Relaxed point defects in ZnAs (Pbca)

Each is one defect in a periodic cell, named by the atoms that it adds and removes. Nearby atoms may have rearranged, and its site needn't be the most stable one. Unless it was free, the lattice is the bulk crystal's, which may come from another functional.

Zn in place of one As atom (As31Zn33, charge -1), relaxed in r2SCAN:
64
Lattice="11.3523 0 0 5.6761 -7.2403 -7.5628 5.6761 7.2403 -7.5628" pbc="T T T"
As 14.967 -0.55 -14.368
As 20.663 -0.527 -14.335
Zn 17.194 0.752 -14.202
Zn 11.557 0.825 -14.092
Zn 14.399 0.838 -12.371
Zn 20.064 0.855 -12.34
As 12.145 -0.551 -12.09
As 17.813 -0.521 -12.12
As 9.28 -3.08 -10.555
As 14.989 -3.085 -10.582
As 10.563 0.503 -10.557
As 16.247 0.561 -10.599
As 14.997 4.145 -10.579
As 9.328 4.168 -10.576
Zn 11.526 2.766 -10.498
Zn 11.581 -4.369 -10.355
Zn 17.232 -4.49 -10.312
Zn 8.268 -0.859 -10.331
Zn 13.995 -0.848 -10.325
Zn 17.253 2.802 -10.326
Zn 8.742 -4.474 -8.564
Zn 14.415 -4.48 -8.587
Zn 16.819 -0.837 -8.615
Zn 8.805 2.776 -8.564
Zn 11.198 -0.804 -8.515
Zn 14.288 2.89 -8.507
As 13.4 0.561 -8.355
As 6.484 -3.079 -8.32
As 12.162 -3.079 -8.313
As 7.776 0.548 -8.331
As 6.52 4.16 -8.319
Zn 12.224 4.28 -8.329
As 10.571 -4.173 -6.807
As 16.253 -4.156 -6.794
As 9.303 -0.522 -6.777
As 14.958 -0.513 -6.824
As 16.309 3.031 -6.84
As 10.624 3.15 -6.836
Zn 8.332 -2.762 -6.555
Zn 14.001 -2.77 -6.561
Zn 5.922 0.805 -6.575
Zn 14.118 4.418 -6.565
Zn 11.518 0.918 -6.47
Zn 8.395 4.396 -6.536
Zn 11.156 -2.791 -4.804
Zn 5.462 -2.72 -4.831
Zn 14.37 0.885 -4.84
Zn 11.184 4.45 -4.796
Zn 5.447 4.452 -4.838
Zn 8.738 0.825 -4.719
As 7.775 -4.154 -4.555
As 13.43 -4.144 -4.556
As 13.42 3.121 -4.553
As 6.462 -0.51 -4.543
As 12.152 -0.532 -4.531
As 7.745 3.08 -4.529
As 4.855 0.668 -3.128
As 10.551 0.512 -3
Zn 2.663 -0.808 -2.79
Zn 8.076 -1.015 -2.646
Zn 5.314 -0.947 -1.318
Zn 11.153 -0.851 -1.013
As 2.065 0.532 -0.759
As 7.728 0.529 -0.74
